Relaxed structures from a DFT study of interstitial Fe at the 90° Shockley partial in Si (Fd-3m)

They can include metastable forms and reference structures, such as a clean host or a free molecule. Learned potentials proposed many of the starting structures, and made any amorphous part.

The defect in the dipole's cell (FeSi576, charge +1, net moment 3 μB), relaxed in r2SCAN:
577
Lattice="18.8433 -18.9121 -0.0004 21.0148 18.9121 -0.0003 0 0 15.3992" pbc="T T T"
Si 16.456 -12.986 0.05
Si 23.081 -12.992 0.044
Si 18.671 -12.2 0.041
Si 25.255 -12.159 0.035
Si 11.93 -9.846 0.034
Si 14.169 -9.046 0
Si 9.706 -5.786 0.048
Si 30.719 5.802 0.047
Si 26.256 9.06 0
Si 28.495 9.86 0.034
Si 15.176 12.157 0.028
Si 21.755 12.212 0.041
Si 17.347 12.996 0.045
Si 21.006 -16.151 0.105
Si 16.557 -15.345 0.095
Si 7.475 -6.653 0.053
Si 9.695 -3.37 0.068
Si 31.759 -2.902 0.142
Si 5.066 -2.747 0.111
Si 35.36 2.765 0.107
Si 8.646 2.896 0.127
Si 30.727 3.386 0.068
Si 4.34 3.568 0.103
Si 32.949 6.667 0.053
Si 23.97 13 0.05
Si 17.256 15.349 0.081
Si 23.87 15.359 0.095
Si 19.429 16.165 0.1
Si 37.949 -0.39 0.196
Si 2.481 0.404 0.198
Si 4.738 -0.392 0.264
Si 35.693 0.411 0.257
Si 31.336 -0.62 0.536
Si 9.089 0.618 0.533
Si 29.069 -0.609 1.42
Si 11.36 0.627 1.422
Si 15.744 -0.396 1.686
Si 22.414 -0.384 1.747
Si 18.007 0.395 1.748
Si 24.676 0.41 1.685
Si 26.358 -5.93 1.843
Fe 30.738 -4.466 1.798
Si 26.423 -3.598 1.801
Si 13.148 -3.473 1.822
Si 19.9 -3.541 1.822
Si 28.63 -2.885 1.773
Si 15.449 -2.741 1.815
Si 22.135 -2.733 1.81
Si 18.287 2.744 1.811
Si 24.973 2.755 1.815
Si 11.776 2.909 1.782
Si 27.272 3.488 1.82
Si 13.991 3.593 1.799
Si 20.522 3.551 1.822
Si 14.055 5.931 1.839
Si 11.903 9.762 1.848
Si 15.293 -9.837 1.93
Si 21.944 -9.845 1.916
Si 28.507 -9.803 1.861
Si 17.526 -9.054 1.917
Si 24.14 -9.041 1.905
Si 30.753 -6.84 1.885
Si 17.558 -6.691 1.873
Si 24.154 -6.697 1.864
Si 13.085 -5.853 1.879
Si 19.792 -5.899 1.864
Si 20.632 5.91 1.863
Si 27.338 5.868 1.877
Si 16.261 6.7 1.863
Si 22.864 6.702 1.873
Si 9.685 6.792 1.858
Si 16.286 9.044 1.907
Si 22.899 9.065 1.917
Si 25.13 9.85 1.93
Si 18.481 9.852 1.916
Si 17.694 -16.14 2.028
Si 19.892 -15.348 2.022
Si 13.09 -13.014 1.983
Si 19.785 -12.993 1.972
Si 15.318 -12.208 1.969
Si 21.983 -12.199 1.963
Si 10.814 -9.023 1.96
Si 10.827 -6.618 1.961
Si 32.956 -5.995 1.973
Si 6.319 -5.885 1.984
Si 6.244 -3.513 2.023
Si 35.043 -2.718 2.014
Si 8.465 -2.648 2.03
Si 31.957 2.663 2.028
Si 5.437 2.768 2.038
Si 34.181 3.525 2.021
Si 7.566 3.659 2.04
Si 7.505 5.99 1.966
Si 29.596 6.632 1.96
Si 29.61 9.037 1.96
Si 18.445 12.206 1.964
Si 25.107 12.22 1.969
Si 20.641 13.004 1.972
Si 20.534 15.359 2.021
Si 22.731 16.154 2.028
Si 32.943 -3.645 2.094
Si 1.411 -0.398 2.116
Si 39.017 0.413 2.115
Si 34.625 -0.386 2.21
Si 5.805 0.422 2.212
Si 8.085 -0.311 2.393
Si 32.337 0.323 2.392
Si 12.374 -0.305 3.416
Si 28.041 0.322 3.412
Si 25.75 -0.394 3.585
Si 14.668 0.405 3.587
Si 16.552 -3.538 3.746
Si 23.199 -3.53 3.739
Si 18.813 -2.75 3.743
Si 25.421 -2.737 3.715
Si 12.025 -2.646 3.739
Si 19.083 -0.399 3.679
Si 21.339 0.411 3.678
Si 14.998 2.748 3.715
Si 28.397 2.663 3.736
Si 21.609 2.761 3.743
Si 17.221 3.538 3.739
Si 23.87 3.551 3.746
Si 10.773 3.755 3.732
Si 18.637 -9.841 3.847
Si 25.222 -9.827 3.835
Si 27.42 -9.053 3.793
Si 20.852 -9.048 3.836
Si 14.198 -6.666 3.808
Si 20.881 -6.69 3.794
Si 27.412 -6.733 3.769
Si 29.638 -6.08 3.802
Si 16.452 -5.901 3.793
Si 23.095 -5.886 3.785
Si 29.626 -3.747 3.782
Si 17.326 5.894 3.783
Si 23.971 5.913 3.793
Si 10.779 6.06 3.772
Si 12.998 6.736 3.768
Si 19.54 6.699 3.793
Si 26.225 6.68 3.807
Si 13.006 9.058 3.794
Si 19.573 9.057 3.836
Si 26.255 9.06 3.85
Si 15.203 9.83 3.837
Si 21.787 9.852 3.847
Si 16.556 -15.346 3.945
Si 16.455 -12.986 3.9
Si 23.081 -12.992 3.894
Si 18.671 -12.201 3.891
Si 25.254 -12.161 3.886
Si 11.93 -9.846 3.884
Si 14.169 -9.047 3.85
Si 7.475 -6.653 3.903
Si 9.706 -5.786 3.898
Si 9.695 -3.37 3.919
Si 30.727 3.383 3.918
Si 30.718 5.8 3.897
Si 32.949 6.666 3.903
Si 28.494 9.86 3.884
Si 15.177 12.163 3.908
Si 21.755 12.212 3.891
Si 17.347 13.001 3.895
Si 23.97 13 3.9
Si 23.87 15.36 3.945
Si 21.006 -16.151 3.955
Si 31.794 -2.879 3.999
Si 5.066 -2.747 3.961
Si 37.947 -0.39 4.047
Si 2.481 0.404 4.048
Si 35.359 2.764 3.961
Si 8.646 2.896 3.978
Si 4.339 3.568 3.953
Si 17.241 15.354 3.953
Si 19.419 16.165 3.953
Si 4.738 -0.392 4.113
Si 35.691 0.409 4.118
Si 31.326 -0.603 4.38
Si 9.089 0.618 4.383
Si 29.059 -0.601 5.268
Si 11.36 0.627 5.271
Si 15.744 -0.396 5.536
Si 24.676 0.408 5.536
Si 26.419 -3.589 5.65
Si 22.414 -0.384 5.597
Si 18.007 0.395 5.598
Si 11.776 2.909 5.631
Si 13.991 3.595 5.648
Si 28.519 -9.801 5.715
Si 30.753 -6.795 5.73
Si 17.558 -6.691 5.724
Si 24.161 -6.695 5.713
Si 13.085 -5.853 5.728
Si 19.791 -5.9 5.714
Si 26.368 -5.927 5.694
Si 13.149 -3.473 5.672
Si 19.9 -3.541 5.672
Si 28.625 -2.872 5.663
Si 15.449 -2.741 5.665
Si 22.136 -2.733 5.661
Si 18.286 2.744 5.661
Si 24.973 2.753 5.664
Si 27.273 3.487 5.67
Si 20.522 3.551 5.672
Si 14.054 5.934 5.689
Si 20.631 5.91 5.713
Si 27.338 5.867 5.727
Si 16.26 6.7 5.713
Si 22.864 6.702 5.723
Si 9.685 6.795 5.708
Si 11.902 9.802 5.715
Si 13.09 -13.014 5.834
Si 19.785 -12.993 5.822
Si 15.318 -12.208 5.819
Si 21.983 -12.199 5.813
Si 15.294 -9.837 5.78
Si 21.945 -9.845 5.766
Si 17.525 -9.054 5.767
Si 10.814 -9.023 5.81
Si 24.141 -9.039 5.755
Si 10.827 -6.618 5.811
Si 32.926 -5.987 5.834
Si 6.318 -5.885 5.834
Si 7.506 5.99 5.817
Si 29.596 6.632 5.81
Si 16.285 9.043 5.758
Si 29.61 9.036 5.809
Si 22.899 9.065 5.767
Si 18.479 9.854 5.765
Si 25.13 9.85 5.779
Si 18.444 12.208 5.815
Si 25.106 12.221 5.819
Si 20.641 13.004 5.823
Si 17.694 -16.14 5.878
Si 19.892 -15.348 5.872
Si 32.861 -3.66 5.912
Si 6.243 -3.513 5.873
Si 34.985 -2.756 5.886
Si 8.465 -2.648 5.88
Si 31.958 2.66 5.878
Si 5.437 2.768 5.888
Si 34.179 3.526 5.872
Si 7.566 3.659 5.89
Si 20.532 15.359 5.872
Si 22.73 16.154 5.877
Si 1.41 -0.399 5.966
Si 39.017 0.412 5.966
Si 34.62 -0.41 6.061
Si 5.804 0.422 6.062
Si 8.085 -0.311 6.242
Si 32.339 0.321 6.241
Si 12.374 -0.304 7.266
Si 28.044 0.322 7.269
Si 25.752 -0.393 7.436
Si 14.668 0.406 7.436
Si 19.083 -0.399 7.529
Si 21.338 0.41 7.528
Si 27.42 -9.053 7.641
Si 20.884 -6.69 7.643
Si 27.423 -6.733 7.622
Si 29.641 -6.054 7.629
Si 16.453 -5.901 7.643
Si 23.098 -5.886 7.634
Si 29.656 -3.75 7.587
Si 16.552 -3.539 7.596
Si 23.2 -3.529 7.59
Si 18.814 -2.75 7.593
Si 25.421 -2.735 7.569
Si 12.025 -2.646 7.589
Si 14.998 2.749 7.565
Si 28.399 2.663 7.587
Si 21.609 2.761 7.592
Si 17.221 3.538 7.589
Si 23.87 3.551 7.595
Si 10.773 3.756 7.582
Si 17.326 5.894 7.632
Si 23.971 5.913 7.642
Si 10.779 6.061 7.621
Si 12.998 6.736 7.62
Si 19.539 6.7 7.642
Si 13.004 9.055 7.641
Si 16.455 -12.987 7.75
Si 23.081 -12.992 7.744
Si 18.671 -12.201 7.741
Si 25.254 -12.16 7.735
Si 11.93 -9.846 7.734
Si 18.637 -9.841 7.697
Si 25.223 -9.827 7.685
Si 14.169 -9.047 7.7
Si 20.852 -9.048 7.686
Si 14.198 -6.666 7.658
Si 9.706 -5.786 7.748
Si 30.719 5.8 7.747
Si 26.225 6.681 7.656
Si 19.572 9.058 7.686
Si 26.255 9.061 7.699
Si 15.201 9.829 7.687
Si 21.787 9.852 7.697
Si 28.495 9.859 7.733
Si 15.178 12.162 7.748
Si 21.755 12.212 7.742
Si 17.347 13.002 7.747
Si 23.969 13 7.75
Si 21.006 -16.151 7.805
Si 16.555 -15.347 7.795
Si 7.475 -6.654 7.753
Si 9.695 -3.37 7.768
Si 31.777 -2.884 7.841
Si 5.064 -2.747 7.811
Si 35.358 2.761 7.81
Si 8.646 2.896 7.827
Si 30.729 3.383 7.767
Si 4.339 3.567 7.803
Si 32.949 6.667 7.753
Si 17.243 15.354 7.8
Si 23.867 15.359 7.795
Si 19.418 16.164 7.805
Si 37.945 -0.392 7.896
Si 2.48 0.404 7.898
Si 4.737 -0.392 7.963
Si 35.688 0.405 7.962
Si 31.335 -0.605 8.233
Si 9.089 0.618 8.233
Si 29.065 -0.611 9.119
Si 11.36 0.627 9.121
Si 15.745 -0.396 9.386
Si 22.414 -0.384 9.447
Si 18.007 0.395 9.447
Si 24.676 0.409 9.386
Si 26.369 -5.925 9.541
Si 26.43 -3.587 9.5
Si 13.149 -3.473 9.521
Si 19.9 -3.54 9.522
Si 28.642 -2.892 9.474
Si 15.45 -2.741 9.515
Si 22.135 -2.732 9.51
Si 18.287 2.743 9.51
Si 24.973 2.755 9.514
Si 11.776 2.909 9.481
Si 27.272 3.492 9.517
Si 13.99 3.594 9.499
Si 20.522 3.551 9.521
Si 14.054 5.933 9.54
Si 15.294 -9.836 9.629
Si 21.945 -9.844 9.616
Si 28.52 -9.801 9.562
Si 17.526 -9.053 9.617
Si 24.141 -9.038 9.605
Si 30.74 -6.79 9.565
Si 17.56 -6.69 9.573
Si 24.163 -6.694 9.563
Si 13.085 -5.853 9.578
Si 19.793 -5.899 9.564
Si 20.632 5.91 9.562
Si 27.338 5.87 9.575
Si 16.26 6.699 9.562
Si 22.864 6.702 9.572
Si 9.685 6.795 9.557
Si 16.284 9.042 9.606
Si 22.899 9.065 9.616
Si 11.903 9.806 9.561
Si 25.13 9.849 9.629
Si 18.479 9.853 9.616
Si 17.694 -16.141 9.728
Si 19.891 -15.348 9.721
Si 13.092 -13.013 9.683
Si 19.785 -12.993 9.672
Si 15.319 -12.207 9.669
Si 21.983 -12.199 9.663
Si 10.814 -9.023 9.66
Si 10.827 -6.618 9.661
Si 32.918 -5.983 9.672
Si 6.318 -5.885 9.683
Si 6.244 -3.513 9.722
Si 34.989 -2.756 9.735
Si 8.465 -2.648 9.729
Si 31.96 2.663 9.729
Si 5.437 2.768 9.738
Si 34.181 3.527 9.721
Si 7.566 3.659 9.74
Si 7.506 5.99 9.666
Si 29.597 6.631 9.66
Si 29.61 9.036 9.659
Si 18.445 12.207 9.664
Si 25.107 12.22 9.669
Si 20.641 13.004 9.673
Si 20.53 15.359 9.723
Si 22.728 16.153 9.729
Si 32.863 -3.652 9.75
Si 1.409 -0.399 9.816
Si 39.015 0.412 9.815
Si 34.622 -0.41 9.91
Si 5.805 0.422 9.912
Si 8.085 -0.311 10.092
Si 32.345 0.327 10.089
Si 12.374 -0.305 11.116
Si 28.043 0.332 11.105
Si 25.753 -0.391 11.285
Si 14.669 0.404 11.286
Si 29.662 -3.753 11.41
Si 16.552 -3.538 11.446
Si 23.199 -3.529 11.439
Si 18.814 -2.75 11.443
Si 25.42 -2.734 11.412
Si 12.025 -2.646 11.438
Si 19.084 -0.399 11.379
Si 21.339 0.411 11.379
Si 14.999 2.747 11.414
Si 28.397 2.669 11.433
Si 21.609 2.761 11.442
Si 17.221 3.537 11.439
Si 23.87 3.551 11.445
Si 10.773 3.756 11.432
Si 18.637 -9.841 11.547
Si 25.223 -9.826 11.534
Si 27.42 -9.052 11.488
Si 14.169 -9.046 11.55
Si 20.852 -9.048 11.535
Si 14.198 -6.666 11.507
Si 20.885 -6.69 11.494
Si 27.424 -6.732 11.47
Si 29.642 -6.056 11.478
Si 16.453 -5.901 11.493
Si 23.1 -5.885 11.483
Si 17.327 5.893 11.481
Si 23.971 5.913 11.492
Si 10.779 6.06 11.47
Si 12.997 6.738 11.469
Si 19.54 6.698 11.492
Si 26.225 6.68 11.506
Si 13.002 9.06 11.488
Si 19.574 9.057 11.534
Si 26.256 9.06 11.549
Si 15.2 9.829 11.535
Si 21.788 9.852 11.546
Si 16.555 -15.346 11.645
Si 16.455 -12.987 11.6
Si 23.081 -12.992 11.594
Si 18.671 -12.201 11.591
Si 25.254 -12.16 11.585
Si 11.93 -9.846 11.583
Si 7.475 -6.654 11.603
Si 9.706 -5.786 11.597
Si 9.695 -3.37 11.618
Si 30.729 3.382 11.618
Si 30.719 5.799 11.598
Si 32.949 6.667 11.602
Si 28.495 9.86 11.583
Si 15.175 12.161 11.584
Si 21.756 12.211 11.591
Si 17.344 13.001 11.595
Si 23.97 13 11.6
Si 23.871 15.359 11.644
Si 21.006 -16.151 11.654
Si 31.779 -2.883 11.686
Si 5.067 -2.747 11.66
Si 37.945 -0.391 11.747
Si 2.481 0.404 11.746
Si 35.358 2.76 11.659
Si 8.646 2.896 11.677
Si 4.339 3.568 11.652
Si 17.236 15.353 11.652
Si 19.414 16.163 11.657
Si 4.738 -0.392 11.813
Si 35.689 0.405 11.811
Si 31.34 -0.603 12.078
Si 9.089 0.618 12.082
Si 29.07 -0.58 12.959
Si 11.36 0.627 12.971
Si 15.744 -0.396 13.236
Si 24.678 0.409 13.236
Si 26.421 -3.588 13.349
Si 28.62 -2.854 13.257
Si 22.416 -0.384 13.298
Si 18.007 0.395 13.297
Si 11.776 2.908 13.33
Si 13.991 3.592 13.347
Si 28.518 -9.801 13.41
Si 30.746 -6.787 13.414
Si 17.559 -6.691 13.423
Si 24.164 -6.693 13.414
Si 13.085 -5.853 13.428
Si 19.792 -5.899 13.413
Si 26.373 -5.926 13.392
Si 13.149 -3.473 13.371
Si 19.9 -3.54 13.372
Si 15.449 -2.741 13.365
Si 22.136 -2.733 13.361
Si 18.287 2.744 13.36
Si 24.974 2.754 13.364
Si 27.273 3.488 13.369
Si 20.522 3.551 13.371
Si 14.056 5.929 13.385
Si 20.632 5.91 13.412
Si 27.339 5.868 13.427
Si 16.261 6.698 13.411
Si 22.864 6.702 13.422
Si 9.684 6.795 13.406
Si 11.899 9.807 13.41
Si 13.09 -13.014 13.532
Si 19.785 -12.992 13.522
Si 15.318 -12.208 13.519
Si 21.983 -12.198 13.512
Si 15.293 -9.837 13.479
Si 21.945 -9.844 13.465
Si 17.525 -9.054 13.466
Si 10.815 -9.023 13.509
Si 24.141 -9.037 13.453
Si 10.827 -6.618 13.51
Si 32.923 -5.992 13.515
Si 6.319 -5.885 13.533
Si 7.506 5.99 13.515
Si 29.596 6.632 13.51
Si 16.287 9.041 13.452
Si 29.61 9.037 13.509
Si 22.899 9.065 13.466
Si 25.13 9.85 13.479
Si 18.481 9.852 13.464
Si 18.445 12.206 13.511
Si 25.107 12.22 13.519
Si 20.642 13.003 13.522
Si 17.695 -16.14 13.577
Si 19.892 -15.348 13.571
Si 32.849 -3.667 13.601
Si 6.244 -3.513 13.572
Si 34.976 -2.757 13.586
Si 8.465 -2.648 13.579
Si 31.957 2.657 13.583
Si 5.437 2.768 13.588
Si 34.179 3.525 13.57
Si 7.566 3.659 13.589
Si 20.538 15.359 13.567
Si 22.734 16.154 13.576
Si 1.411 -0.399 13.665
Si 39.018 0.413 13.663
Si 34.623 -0.409 13.761
Si 5.804 0.422 13.762
Si 8.085 -0.311 13.942
Si 32.344 0.317 13.942
Si 12.374 -0.305 14.966
Si 28.05 0.323 14.965
Si 25.756 -0.391 15.137
Si 14.668 0.405 15.136
Si 29.565 -3.72 15.21
Si 19.083 -0.399 15.228
Si 21.338 0.411 15.228
Si 27.42 -9.051 15.336
Si 20.883 -6.69 15.343
Si 27.419 -6.73 15.33
Si 29.633 -6.035 15.314
Si 16.452 -5.901 15.343
Si 23.097 -5.885 15.331
Si 16.552 -3.538 15.296
Si 23.202 -3.528 15.29
Si 18.813 -2.75 15.293
Si 25.425 -2.734 15.268
Si 12.025 -2.646 15.288
Si 14.998 2.748 15.264
Si 28.398 2.664 15.288
Si 21.609 2.761 15.292
Si 17.221 3.538 15.289
Si 23.87 3.551 15.295
Si 10.773 3.754 15.282
Si 17.326 5.894 15.332
Si 23.971 5.914 15.342
Si 10.779 6.059 15.319
Si 13 6.728 15.316
Si 19.54 6.699 15.342
Si 13.012 9.048 15.322
Si 18.637 -9.84 15.396
Si 25.222 -9.825 15.383
Si 20.852 -9.048 15.385
Si 14.198 -6.666 15.357
Si 26.225 6.68 15.356
Si 19.573 9.057 15.385
Si 15.206 9.825 15.383
Si 21.787 9.852 15.396
